Relaxed structures from a DFT study of the etch step (*O)2Si(OH)2 + H3PO4(g) → (*O)Si(OH)2(OPO(OH)2) + *OH (H3PO4 breaking the Si-O back bond) on α-quartz SiO2(0001) with 9.7 geminal silanols per nm²

They can include metastable forms, forms that only their symmetry keeps from distorting, and reference structures, such as a clean host or a free molecule. Many lattices were held, and may come from another functional. Learned potentials proposed many of the starting structures, and made any amorphous part.

A slab (31 H, 88 O, 1 P and 35 Si atoms), relaxed in r2SCAN+rVV10 with the first 56 atoms held:
155
Lattice="12.8783 0 0 -6.4392 11.153 0 0 0 27.5" pbc="T T F"
O 4.898 0.035 6
H 0.004 0.703 6.009
O 0.299 1.628 6
H 8.283 2.296 6.009
O 8.578 3.221 6
H 3.683 3.89 6.009
O 3.978 4.815 6
H -0.916 5.483 6.009
O -0.621 6.408 6
H 7.363 7.076 6.009
O 7.658 8.001 6
H 2.764 8.669 6.009
O 3.058 9.595 6
H -1.836 10.263 6.009
H 6.634 0.006 6.192
H 2.035 1.599 6.192
H 10.314 3.192 6.192
H 5.714 4.786 6.192
H 1.115 6.379 6.192
H -3.484 7.972 6.192
H 4.794 9.565 6.192
O 7.541 0.274 6.441
O 2.942 1.867 6.441
O -1.658 3.46 6.441
O 6.621 5.053 6.441
O 2.022 6.647 6.441
O -2.578 8.24 6.441
O 5.701 9.833 6.441
Si 4.106 0.968 7.098
Si -0.493 2.562 7.098
Si 7.786 4.155 7.098
Si 3.187 5.748 7.098
Si -1.413 7.341 7.098
Si 6.866 8.935 7.098
Si 2.267 10.528 7.098
O 9.677 0.513 7.697
O 5.077 2.107 7.697
O 0.478 3.7 7.697
O 8.757 5.293 7.697
O 4.157 6.887 7.697
O -0.442 8.48 7.697
O -5.042 10.073 7.697
O -0.869 1.538 8.291
O 7.41 3.131 8.291
O 2.81 4.724 8.291
O -1.789 6.317 8.291
O 6.49 7.911 8.291
O 1.891 9.504 8.291
O -2.709 11.097 8.291
Si 10.744 0.739 8.89
Si 6.144 2.333 8.89
Si 1.545 3.926 8.89
Si -3.054 5.519 8.89
Si 5.225 7.113 8.89
Si 0.625 8.706 8.89
Si -3.974 10.299 8.89
O 4.789 10.459 9.44
O 6.589 0.914 9.512
O 2.051 2.524 9.508
O 10.319 4.094 9.458
O 5.703 5.692 9.477
O 1.091 7.293 9.508
O -3.496 8.88 9.485
O 10.055 1.562 10.093
O 5.475 3.17 10.103
O 0.846 4.77 10.084
O 9.153 6.348 10.101
O 4.516 7.93 10.082
O -0.059 9.549 10.099
O -4.637 11.145 10.094
Si 4.464 9.436 10.644
Si 1.769 1.481 10.711
Si 10.02 3.069 10.67
Si 5.427 4.669 10.695
Si 0.812 6.256 10.719
Si -3.77 7.846 10.7
Si -0.106 11.033 10.73
O 0.3 1.692 11.345
O 8.557 3.319 11.299
O 7.629 8.052 11.327
O 2.999 9.677 11.266
O 3.971 4.862 11.364
O -0.625 6.493 11.422
O 4.899 0.078 11.461
O -1.737 3.279 11.81
O 6.562 4.926 11.819
O 1.961 6.466 11.84
O -2.644 8.092 11.832
O 5.576 9.662 11.786
O 7.476 0.127 11.852
O 2.898 1.694 11.862
Si 7.885 4.248 12.441
Si 6.887 8.985 12.416
Si 2.353 10.568 12.449
Si -0.423 2.619 12.457
Si 3.258 5.772 12.496
Si -1.361 7.411 12.542
Si 4.164 0.995 12.574
O 0.621 3.745 12.939
O -4.969 10.158 12.862
O 9.882 0.484 12.97
O 8.955 5.329 12.966
O 4.314 6.872 13.015
O -0.32 8.52 13.092
O 5.218 2.033 13.21
O 7.469 3.354 13.715
O 6.472 8.174 13.744
O 1.97 9.655 13.719
O -0.82 1.74 13.758
O 2.825 4.898 13.787
O -1.818 6.569 13.838
O 3.616 0.135 13.865
Si 1.531 4.046 14.25
Si -4.108 10.331 14.204
Si 10.811 0.835 14.251
Si 6.303 2.452 14.349
Si -2.994 5.547 14.294
Si 5.26 7.247 14.277
Si 0.712 8.824 14.308
O -3.616 8.907 14.748
O -2.1 4.268 14.767
O 2.148 2.725 14.948
O 5.136 10.729 14.943
O 7.114 1.219 15.01
O 6.027 6.024 14.989
O 1.401 7.542 15.006
H 1.614 1.934 15.119
H 10.354 3.462 15.122
H 0.989 6.658 15.144
H 4.717 9.86 15.142
H 6.764 0.312 15.19
H -0.333 4.775 15.206
H 5.666 5.142 15.216
H -6 10.961 15.23
H 8.947 1.539 15.276
O 9.914 1.695 15.305
O 0.626 4.972 15.251
H 3.397 7.952 15.297
O 4.35 8.155 15.298
O -5.029 11.15 15.313
O 5.545 3.411 15.436
H 8.036 6.233 15.351
O 0.018 9.844 15.372
H 4.082 0.736 15.462
O 8.97 6.036 15.525
H -3.146 8.869 15.6
H 4.814 3.01 15.924
H -0.761 9.621 15.939
O 4.3 0.995 16.39
O -2.098 9.674 16.949
H 1.884 0.019 17.004
P -2.493 11.018 17.441
O 2.446 0.029 17.819
O 4.653 0.327 18.759
H -0.938 11.044 18.903

A slab (31 H, 88 O, 1 P and 35 Si atoms), relaxed in r2SCAN+rVV10 with the first 56 atoms held:
155
Lattice="12.8783 0 0 -6.4392 11.153 0 0 0 27.5" pbc="T T F"
O 4.898 0.035 6
H 0.004 0.703 6.009
O 0.299 1.628 6
H 8.283 2.296 6.009
O 8.578 3.221 6
H 3.683 3.89 6.009
O 3.978 4.815 6
H -0.916 5.483 6.009
O -0.621 6.408 6
H 7.363 7.076 6.009
O 7.658 8.001 6
H 2.764 8.669 6.009
O 3.058 9.595 6
H -1.836 10.263 6.009
H 6.634 0.006 6.192
H 2.035 1.599 6.192
H 10.314 3.192 6.192
H 5.714 4.786 6.192
H 1.115 6.379 6.192
H -3.484 7.972 6.192
H 4.794 9.565 6.192
O 7.541 0.274 6.441
O 2.942 1.867 6.441
O -1.658 3.46 6.441
O 6.621 5.053 6.441
O 2.022 6.647 6.441
O -2.578 8.24 6.441
O 5.701 9.833 6.441
Si 4.106 0.968 7.098
Si -0.493 2.562 7.098
Si 7.786 4.155 7.098
Si 3.187 5.748 7.098
Si -1.413 7.341 7.098
Si 6.866 8.935 7.098
Si 2.267 10.528 7.098
O 9.677 0.513 7.697
O 5.077 2.107 7.697
O 0.478 3.7 7.697
O 8.757 5.293 7.697
O 4.157 6.887 7.697
O -0.442 8.48 7.697
O -5.042 10.073 7.697
O -0.869 1.538 8.291
O 7.41 3.131 8.291
O 2.81 4.724 8.291
O -1.789 6.317 8.291
O 6.49 7.911 8.291
O 1.891 9.504 8.291
O -2.709 11.097 8.291
Si 10.744 0.739 8.89
Si 6.144 2.333 8.89
Si 1.545 3.926 8.89
Si -3.054 5.519 8.89
Si 5.225 7.113 8.89
Si 0.625 8.706 8.89
Si -3.974 10.299 8.89
O 6.723 0.916 9.4
O 2.036 2.53 9.55
O 10.3 4.111 9.508
O 5.647 5.672 9.472
O 1.066 7.295 9.529
O -3.512 8.875 9.465
O 4.823 10.49 9.5
O 10.024 1.566 10.069
O 5.466 3.138 10.107
O 0.828 4.758 10.071
O 9.128 6.386 10.089
O 4.574 7.957 10.106
O -0.085 9.551 10.063
O -4.632 11.14 10.11
Si -0.091 11.063 10.599
Si 1.755 1.472 10.749
Si 9.98 3.05 10.688
Si 5.378 4.641 10.688
Si 0.781 6.23 10.716
Si -3.747 7.883 10.715
Si 4.522 9.454 10.703
O 4.878 0.271 11.126
O 8.5 3.274 11.299
O 3.039 9.688 11.303
O 0.28 1.664 11.387
O 3.912 4.784 11.353
O -0.664 6.387 11.425
O 7.752 8.213 11.501
O 7.401 0.087 11.808
O 6.522 4.933 11.793
O 1.926 6.429 11.838
O -2.552 8.139 11.764
O 2.849 1.646 11.943
O -1.794 3.217 11.852
O 5.616 9.667 11.883
Si 4.274 1.033 12.409
Si 7.836 4.241 12.412
Si 2.303 10.6 12.415
Si -0.481 2.549 12.507
Si 3.195 5.686 12.491
Si -1.338 7.394 12.502
Si 6.886 8.994 12.622
O 9.733 0.622 12.892
O 8.945 5.325 12.862
O 5.259 2.192 12.973
O 0.513 3.708 13.009
O 4.27 6.755 13.013
O -0.192 8.415 12.985
O -5.153 10.093 13.497
O -2.257 11.054 13.572
O 1.955 9.725 13.727
O -0.917 1.649 13.787
O 7.419 3.455 13.755
O 2.716 4.839 13.785
O -1.918 6.67 13.831
O 6.401 7.992 13.794
Si 10.596 0.91 14.228
Si -3.088 5.62 14.215
H 3.593 0.152 14.316
Si 6.212 2.501 14.262
Si 1.353 4.149 14.317
Si 5.143 7.127 14.323
Si 0.673 8.893 14.269
H -1.095 10.131 14.601
O -2.245 4.393 14.844
O 7.029 1.24 14.876
H 4.15 9.825 14.983
O 4.578 10.707 15.009
H 6.644 0.379 15.146
H 10.219 3.531 15.087
O 5.881 5.907 15.081
O -0.316 9.865 15.138
Si -4.831 9.985 15.092
H 8.797 1.721 15.245
O 9.758 1.911 15.207
O 1.71 2.865 15.219
H -0.478 5.031 15.192
O 0.477 5.243 15.167
H 7.799 6.059 15.229
O 1.357 7.73 15.156
H 5.508 5.017 15.283
O 8.754 6.271 15.302
H 0.931 6.845 15.259
H 3.236 7.835 15.296
O 4.191 8.057 15.272
O 5.369 3.325 15.375
O 2.518 0.183 15.475
H -3.972 7.869 15.475
O -3.774 8.84 15.515
H 5.927 10.329 15.76
H 4.801 2.794 15.991
O 6.807 10.044 16.114
H 1.601 2.902 16.173
P 3.007 0.604 16.927
O 4.003 1.674 16.906
H -3.047 9.642 17.009
H 0.984 0.414 17.566
O -2.959 10.426 17.598
O 1.697 1.071 17.671

A slab (31 H, 88 O, 1 P and 35 Si atoms), relaxed in r2SCAN+rVV10 with the first 56 atoms held:
155
Lattice="12.8783 0 0 -6.4392 11.153 0 0 0 27.5" pbc="T T F"
O 4.898 0.035 6
H 0.004 0.703 6.009
O 0.299 1.628 6
H 8.283 2.296 6.009
O 8.578 3.221 6
H 3.683 3.89 6.009
O 3.978 4.815 6
H -0.916 5.483 6.009
O -0.621 6.408 6
H 7.363 7.076 6.009
O 7.658 8.001 6
H 2.764 8.669 6.009
O 3.058 9.595 6
H -1.836 10.263 6.009
H 6.634 0.006 6.192
H 2.035 1.599 6.192
H 10.314 3.192 6.192
H 5.714 4.786 6.192
H 1.115 6.379 6.192
H -3.484 7.972 6.192
H 4.794 9.565 6.192
O 7.541 0.274 6.441
O 2.942 1.867 6.441
O -1.658 3.46 6.441
O 6.621 5.053 6.441
O 2.022 6.647 6.441
O -2.578 8.24 6.441
O 5.701 9.833 6.441
Si 4.106 0.968 7.098
Si -0.493 2.562 7.098
Si 7.786 4.155 7.098
Si 3.187 5.748 7.098
Si -1.413 7.341 7.098
Si 6.866 8.935 7.098
Si 2.267 10.528 7.098
O 9.677 0.513 7.697
O 5.077 2.107 7.697
O 0.478 3.7 7.697
O 8.757 5.293 7.697
O 4.157 6.887 7.697
O -0.442 8.48 7.697
O -5.042 10.073 7.697
O -0.869 1.538 8.291
O 7.41 3.131 8.291
O 2.81 4.724 8.291
O -1.789 6.317 8.291
O 6.49 7.911 8.291
O 1.891 9.504 8.291
O -2.709 11.097 8.291
Si 10.744 0.739 8.89
Si 6.144 2.333 8.89
Si 1.545 3.926 8.89
Si -3.054 5.519 8.89
Si 5.225 7.113 8.89
Si 0.625 8.706 8.89
Si -3.974 10.299 8.89
O 6.639 0.909 9.459
O 2.002 2.501 9.486
O 10.302 4.108 9.506
O 5.692 5.689 9.481
O 1.102 7.287 9.486
O -3.505 8.877 9.477
O 4.792 10.479 9.491
O 10.055 1.578 10.089
O 5.474 3.161 10.101
O 0.862 4.756 10.094
O 9.137 6.362 10.094
O 4.564 7.954 10.104
O -0.072 9.533 10.084
O -4.652 11.128 10.101
Si 1.729 1.471 10.702
Si 10.022 3.066 10.712
Si 5.428 4.658 10.698
Si 0.817 6.251 10.693
Si -3.769 7.858 10.703
Si 4.523 9.45 10.708
Si -0.116 11.034 10.664
O 4.856 0.124 11.284
O 0.272 1.652 11.378
O 8.569 3.285 11.385
O 3.965 4.849 11.359
O -0.637 6.455 11.362
O 7.675 8.094 11.411
O 3.056 9.659 11.359
O 7.437 0.091 11.815
O 2.863 1.726 11.826
O 6.567 4.912 11.819
O 1.956 6.476 11.818
O -2.612 8.104 11.804
O 5.652 9.694 11.845
O -1.723 3.269 11.85
Si 4.185 1.038 12.436
Si -0.438 2.557 12.516
Si 7.863 4.228 12.496
Si 3.247 5.774 12.472
Si -1.326 7.409 12.474
Si 6.957 9.023 12.529
Si 2.314 10.585 12.457
O 9.78 0.573 12.947
O 5.259 2.135 12.934
O 0.633 3.635 13.049
O 8.932 5.317 13.015
O 4.318 6.873 12.974
O -0.23 8.485 12.966
O -4.88 10.111 13.096
O 3.801 0.166 13.73
O -0.908 1.689 13.805
O 7.393 3.395 13.8
O 2.803 4.938 13.78
O -1.774 6.591 13.79
O 6.455 8.158 13.803
O 1.918 9.744 13.781
Si 10.622 0.938 14.275
Si 6.14 2.477 14.253
Si 1.569 4.031 14.312
Si -3.016 5.687 14.297
Si 5.243 7.202 14.257
Si 0.67 8.834 14.269
Si -3.859 10.44 14.328
O -3.091 9.151 14.939
O 6.884 1.224 14.961
O 2.336 2.812 15.043
O -2.254 4.449 15.004
O 5.978 5.967 14.987
O 1.435 7.579 14.962
H 4.379 9.878 14.988
H 6.48 0.355 15.16
O 9.752 1.957 15.209
H 10.194 3.582 15.179
H 5.571 5.091 15.166
H 1.022 6.711 15.163
H 3.299 7.847 15.211
H -3.545 8.337 15.241
O 4.588 10.809 15.186
H 8.801 1.744 15.274
H 1.978 1.921 15.271
H 4.247 3.153 15.265
O 5.203 3.359 15.261
H -0.3 4.784 15.295
O 0.66 4.965 15.303
H 8.001 6.398 15.344
O 8.956 6.579 15.322
O 4.26 8.041 15.297
H -1.211 9.506 15.276
O -0.253 9.71 15.29
O 1.829 0.205 15.434
H -5.089 10.806 16.117
O 7.214 9.533 16.927
H 4.859 10.863 16.881
H 4.842 8.002 16.987
O 5.106 10.673 17.819
O 5.276 8.139 17.859
P 6.113 9.47 17.905
O 6.64 9.507 19.384
H 5.948 9.405 20.048

A slab (31 H, 88 O, 1 P and 35 Si atoms), relaxed in r2SCAN+rVV10 with the first 56 atoms held:
155
Lattice="12.8783 0 0 -6.4392 11.153 0 0 0 27.5" pbc="T T F"
O 4.898 0.035 6
H 0.004 0.703 6.009
O 0.299 1.628 6
H 8.283 2.296 6.009
O 8.578 3.221 6
H 3.683 3.89 6.009
O 3.978 4.815 6
H -0.916 5.483 6.009
O -0.621 6.408 6
H 7.363 7.076 6.009
O 7.658 8.001 6
H 2.764 8.669 6.009
O 3.058 9.595 6
H -1.836 10.263 6.009
H 6.634 0.006 6.192
H 2.035 1.599 6.192
H 10.314 3.192 6.192
H 5.714 4.786 6.192
H 1.115 6.379 6.192
H -3.484 7.972 6.192
H 4.794 9.565 6.192
O 7.541 0.274 6.441
O 2.942 1.867 6.441
O -1.658 3.46 6.441
O 6.621 5.053 6.441
O 2.022 6.647 6.441
O -2.578 8.24 6.441
O 5.701 9.833 6.441
Si 4.106 0.968 7.098
Si -0.493 2.562 7.098
Si 7.786 4.155 7.098
Si 3.187 5.748 7.098
Si -1.413 7.341 7.098
Si 6.866 8.935 7.098
Si 2.267 10.528 7.098
O 9.677 0.513 7.697
O 5.077 2.107 7.697
O 0.478 3.7 7.697
O 8.757 5.293 7.697
O 4.157 6.887 7.697
O -0.442 8.48 7.697
O -5.042 10.073 7.697
O -0.869 1.538 8.291
O 7.41 3.131 8.291
O 2.81 4.724 8.291
O -1.789 6.317 8.291
O 6.49 7.911 8.291
O 1.891 9.504 8.291
O -2.709 11.097 8.291
Si 10.744 0.739 8.89
Si 6.144 2.333 8.89
Si 1.545 3.926 8.89
Si -3.054 5.519 8.89
Si 5.225 7.113 8.89
Si 0.625 8.706 8.89
Si -3.974 10.299 8.89
O 6.62 0.913 9.481
O 2.033 2.516 9.497
O 10.317 4.094 9.461
O 5.68 5.687 9.488
O 1.105 7.297 9.508
O -3.504 8.876 9.483
O 4.789 10.47 9.47
O 10.046 1.562 10.086
O 5.465 3.16 10.102
O 0.853 4.77 10.087
O 9.151 6.347 10.1
O 4.534 7.939 10.09
O -0.06 9.55 10.095
O -4.635 11.142 10.102
Si 1.763 1.482 10.711
Si 9.997 3.064 10.662
Si 5.404 4.655 10.701
Si 0.824 6.258 10.716
Si -3.777 7.845 10.698
Si 4.487 9.439 10.675
Si -0.093 11.046 10.704
O 8.526 3.302 11.275
O 7.631 8.04 11.343
O 3.025 9.655 11.319
O 4.909 0.137 11.401
O 0.291 1.69 11.353
O 3.949 4.834 11.381
O -0.621 6.497 11.4
O 7.491 0.133 11.822
O -1.772 3.272 11.818
O 6.536 4.907 11.829
O -2.648 8.092 11.83
O 5.611 9.66 11.813
O 2.889 1.728 11.851
O 1.961 6.457 11.852
Si 7.858 4.213 12.432
Si 4.178 1.03 12.539
Si -0.453 2.611 12.452
Si 3.244 5.744 12.518
Si -1.35 7.421 12.516
Si 6.914 8.971 12.454
Si 2.35 10.582 12.461
O 0.574 3.753 12.941
O 8.937 5.3 12.933
O -4.91 10.083 12.947
O 9.881 0.506 12.962
O 4.321 6.814 13.051
O -0.313 8.529 13.062
O 5.213 2.107 13.152
O 7.472 3.33 13.718
O 3.674 0.136 13.781
O -0.844 1.768 13.778
O 2.773 4.875 13.808
O -1.812 6.56 13.802
O 6.483 8.138 13.769
O 1.935 9.719 13.756
Si 10.783 0.857 14.262
Si 6.268 2.449 14.342
Si 1.436 4.092 14.261
Si -3.059 5.634 14.254
Si 5.261 7.224 14.305
Si 0.68 8.855 14.306
Si -3.986 10.356 14.251
O -2.302 4.379 14.947
O 7.062 1.195 14.983
H 1.543 1.881 14.989
O 6.045 6.016 15.038
O 1.429 7.579 14.964
O -3.306 9.087 14.954
O 5.106 10.755 14.957
O 1.937 2.771 15.077
H -3.722 8.218 15.132
H 10.17 3.513 15.154
O 0.557 5.059 15.238
H 5.707 5.112 15.238
H 0.985 6.727 15.165
H 4.693 9.885 15.155
H -5.942 10.997 15.176
O 1.456 0.053 15.277
H 6.638 0.362 15.287
H 8.902 1.533 15.268
O 9.862 1.731 15.286
H -0.398 4.856 15.27
H 7.909 6.286 15.253
O 8.869 6.482 15.276
H 3.386 7.953 15.286
O 4.344 8.142 15.305
O 5.564 3.435 15.432
O -0.083 9.785 15.396
H -1.038 9.769 15.566
H 4.922 3.096 16.088
H 2.889 2.751 16.429
O 4.542 0.326 16.594
H 1.896 0.235 16.959
O 3.578 2.636 17.141
P 3.741 1.11 17.545
O 2.293 0.564 17.8
O 4.36 1.273 18.983
H 4.987 0.568 19.181

A slab (31 H, 88 O, 1 P and 35 Si atoms), relaxed in r2SCAN+rVV10 with the first 56 atoms held:
155
Lattice="12.8783 0 0 -6.4392 11.153 0 0 0 27.5" pbc="T T F"
O 4.898 0.035 6
H 0.004 0.703 6.009
O 0.299 1.628 6
H 8.283 2.296 6.009
O 8.578 3.221 6
H 3.683 3.89 6.009
O 3.978 4.815 6
H -0.916 5.483 6.009
O -0.621 6.408 6
H 7.363 7.076 6.009
O 7.658 8.001 6
H 2.764 8.669 6.009
O 3.058 9.595 6
H -1.836 10.263 6.009
H 6.634 0.006 6.192
H 2.035 1.599 6.192
H 10.314 3.192 6.192
H 5.714 4.786 6.192
H 1.115 6.379 6.192
H -3.484 7.972 6.192
H 4.794 9.565 6.192
O 7.541 0.274 6.441
O 2.942 1.867 6.441
O -1.658 3.46 6.441
O 6.621 5.053 6.441
O 2.022 6.647 6.441
O -2.578 8.24 6.441
O 5.701 9.833 6.441
Si 4.106 0.968 7.098
Si -0.493 2.562 7.098
Si 7.786 4.155 7.098
Si 3.187 5.748 7.098
Si -1.413 7.341 7.098
Si 6.866 8.935 7.098
Si 2.267 10.528 7.098
O 9.677 0.513 7.697
O 5.077 2.107 7.697
O 0.478 3.7 7.697
O 8.757 5.293 7.697
O 4.157 6.887 7.697
O -0.442 8.48 7.697
O -5.042 10.073 7.697
O -0.869 1.538 8.291
O 7.41 3.131 8.291
O 2.81 4.724 8.291
O -1.789 6.317 8.291
O 6.49 7.911 8.291
O 1.891 9.504 8.291
O -2.709 11.097 8.291
Si 10.744 0.739 8.89
Si 6.144 2.333 8.89
Si 1.545 3.926 8.89
Si -3.054 5.519 8.89
Si 5.225 7.113 8.89
Si 0.625 8.706 8.89
Si -3.974 10.299 8.89
O 6.62 0.905 9.468
O 2.03 2.517 9.51
O 10.299 4.105 9.495
O 5.699 5.691 9.48
O 1.102 7.28 9.464
O -3.504 8.883 9.496
O 4.788 10.472 9.476
O 10.068 1.574 10.093
O 5.468 3.161 10.1
O 0.86 4.761 10.093
O 9.144 6.366 10.097
O 4.541 7.949 10.094
O -0.064 9.525 10.094
O -4.658 11.137 10.091
Si 1.738 1.472 10.712
Si 10.027 3.065 10.705
Si 5.426 4.66 10.693
Si 0.827 6.259 10.682
Si -3.775 7.858 10.716
Si 4.5 9.447 10.692
Si -0.124 11.027 10.674
O 4.846 0.082 11.304
O 3.038 9.684 11.341
O 0.276 1.685 11.363
O 8.56 3.26 11.354
O 3.969 4.868 11.359
O -0.621 6.477 11.363
O 7.668 8.09 11.424
O 7.423 0.101 11.826
O -1.715 3.304 11.834
O 6.567 4.898 11.814
O 1.972 6.514 11.793
O -2.625 8.095 11.834
O 5.626 9.677 11.828
O 2.854 1.668 11.871
Si 4.166 0.955 12.482
Si -0.423 2.6 12.5
Si 7.857 4.192 12.473
Si 3.264 5.823 12.457
Si -1.322 7.405 12.483
Si 6.918 9.017 12.526
Si 2.323 10.62 12.451
O 9.767 0.629 12.927
O 5.237 2.038 13.009
O 0.657 3.679 13.025
O 8.95 5.267 12.975
O 4.337 6.918 12.958
O -0.26 8.498 13.015
O -4.939 10.135 13.074
O 3.773 0.026 13.748
O -0.887 1.742 13.786
O 7.391 3.355 13.772
O 2.806 5.017 13.775
O -1.777 6.566 13.787
O 6.462 8.159 13.821
O 1.935 9.759 13.772
Si 10.696 0.891 14.24
Si 6.152 2.449 14.283
Si 1.587 4.084 14.292
Si -3.018 5.637 14.262
Si 5.254 7.191 14.267
Si 0.7 8.846 14.274
Si -4.013 10.5 14.354
O 6.021 5.928 14.912
O 4.84 10.688 14.879
O 6.918 1.233 15.028
O 2.378 2.891 15.029
O -2.282 4.409 15.004
O 1.447 7.585 14.967
H -3.682 8.268 15.012
H 4.301 9.899 15.024
H 5.603 5.066 15.137
H 6.536 0.354 15.218
H 2.02 1.978 15.206
H 10.2 3.523 15.171
O 8.936 6.575 15.234
H 1.028 6.713 15.151
O 1.725 0.422 15.328
H 8.867 1.634 15.296
O 9.822 1.83 15.261
H 4.256 3.185 15.251
O 5.221 3.36 15.271
H -0.291 4.794 15.297
O 0.66 5.007 15.282
H 7.984 6.364 15.278
H 3.307 7.761 15.262
O 4.266 7.958 15.348
O -3.564 9.215 15.256
O -0.182 9.741 15.33
H -1.13 9.556 15.377
H 1.142 0.139 16.11
H -4.8 8.746 16.569
H 4.76 8.611 16.863
O 7.28 8.399 17.02
O -6.045 10.884 17.378
O 5.01 9.037 17.716
P 6.487 9.512 17.808
O 6.762 9.313 19.351
H -5.591 10.039 19.704

A slab (31 H, 88 O, 1 P and 35 Si atoms), relaxed in r2SCAN+rVV10 with the first 56 atoms held:
155
Lattice="12.8783 0 0 -6.4392 11.153 0 0 0 27.5" pbc="T T F"
O 4.898 0.035 6
H 0.004 0.703 6.009
O 0.299 1.628 6
H 8.283 2.296 6.009
O 8.578 3.221 6
H 3.683 3.89 6.009
O 3.978 4.815 6
H -0.916 5.483 6.009
O -0.621 6.408 6
H 7.363 7.076 6.009
O 7.658 8.001 6
H 2.764 8.669 6.009
O 3.058 9.595 6
H -1.836 10.263 6.009
H 6.634 0.006 6.192
H 2.035 1.599 6.192
H 10.314 3.192 6.192
H 5.714 4.786 6.192
H 1.115 6.379 6.192
H -3.484 7.972 6.192
H 4.794 9.565 6.192
O 7.541 0.274 6.441
O 2.942 1.867 6.441
O -1.658 3.46 6.441
O 6.621 5.053 6.441
O 2.022 6.647 6.441
O -2.578 8.24 6.441
O 5.701 9.833 6.441
Si 4.106 0.968 7.098
Si -0.493 2.562 7.098
Si 7.786 4.155 7.098
Si 3.187 5.748 7.098
Si -1.413 7.341 7.098
Si 6.866 8.935 7.098
Si 2.267 10.528 7.098
O 9.677 0.513 7.697
O 5.077 2.107 7.697
O 0.478 3.7 7.697
O 8.757 5.293 7.697
O 4.157 6.887 7.697
O -0.442 8.48 7.697
O -5.042 10.073 7.697
O -0.869 1.538 8.291
O 7.41 3.131 8.291
O 2.81 4.724 8.291
O -1.789 6.317 8.291
O 6.49 7.911 8.291
O 1.891 9.504 8.291
O -2.709 11.097 8.291
Si 10.744 0.739 8.89
Si 6.144 2.333 8.89
Si 1.545 3.926 8.89
Si -3.054 5.519 8.89
Si 5.225 7.113 8.89
Si 0.625 8.706 8.89
Si -3.974 10.299 8.89
O 6.633 0.909 9.458
O 2.032 2.517 9.502
O 10.314 4.093 9.457
O 5.671 5.684 9.486
O 1.103 7.294 9.506
O -3.515 8.874 9.486
O 4.787 10.476 9.487
O 10.052 1.57 10.088
O 5.467 3.156 10.105
O 0.85 4.766 10.086
O 9.157 6.343 10.104
O 4.54 7.945 10.093
O -0.059 9.546 10.093
O -4.637 11.144 10.102
Si 1.761 1.483 10.716
Si 10.013 3.072 10.67
Si 5.404 4.654 10.703
Si 0.821 6.253 10.711
Si -3.782 7.839 10.699
Si 4.501 9.44 10.694
Si -0.084 11.048 10.683
O 8.551 3.314 11.306
O 7.625 8.002 11.349
O 4.91 0.141 11.356
O 0.301 1.696 11.379
O 3.95 4.828 11.388
O -0.629 6.484 11.39
O 3.046 9.655 11.358
O 7.497 0.141 11.799
O -1.742 3.3 11.807
O 6.544 4.915 11.819
O 1.954 6.453 11.848
O -2.645 8.1 11.823
O 5.64 9.653 11.823
O 2.888 1.716 11.86
Si 7.863 4.235 12.443
Si 4.204 1.033 12.506
Si -0.438 2.634 12.472
Si 3.237 5.742 12.52
Si -1.341 7.427 12.494
Si 6.921 8.927 12.472
Si 2.351 10.609 12.466
O 8.928 5.339 12.947
O 9.87 0.545 12.959
O 0.595 3.762 12.975
O 4.306 6.827 13.04
O -0.286 8.53 13.02
O -4.849 9.985 12.966
O 5.243 2.115 13.089
O 3.741 0.099 13.742
O 7.46 3.377 13.741
O -0.871 1.807 13.79
O 2.773 4.893 13.822
O -1.814 6.61 13.808
O 6.47 8.107 13.786
O 1.906 9.785 13.779
Si -3.998 10.455 14.25
Si 10.759 0.898 14.27
Si 6.256 2.465 14.319
Si 1.429 4.137 14.313
Si -3.076 5.704 14.262
Si 5.225 7.216 14.316
Si 0.662 8.888 14.291
O 7.055 1.19 14.924
H 1.654 1.932 15.001
O -2.362 4.462 15.011
O 1.418 7.649 14.999
O 5.075 10.796 14.966
O 1.477 0.301 15.117
O 5.981 5.993 15.054
H 0.528 0.06 15.153
H 6.601 0.381 15.238
O 1.828 2.875 15.239
H 10.124 3.578 15.171
O 0.547 5.18 15.213
O 8.867 6.636 15.233
H 0.987 6.78 15.173
H -3.717 8.354 15.229
O -3.41 9.293 15.23
H 4.67 9.927 15.166
H 8.873 1.57 15.26
O 9.83 1.783 15.278
H -0.4 4.96 15.292
H 5.609 5.112 15.283
H 7.917 6.408 15.263
H 3.355 7.976 15.287
O 4.316 8.154 15.301
H -1.189 9.684 15.309
O -0.226 9.782 15.335
O 5.475 3.354 15.433
H 4.915 2.764 15.998
O 4.347 1.233 16.53
H 2.059 2.404 16.902
H -3.474 10.166 16.938
P 3.458 0.99 17.69
O 2.228 1.944 17.759
O -3.45 10.642 17.792
O 4.079 1.241 19.118
H 4.716 0.563 19.371
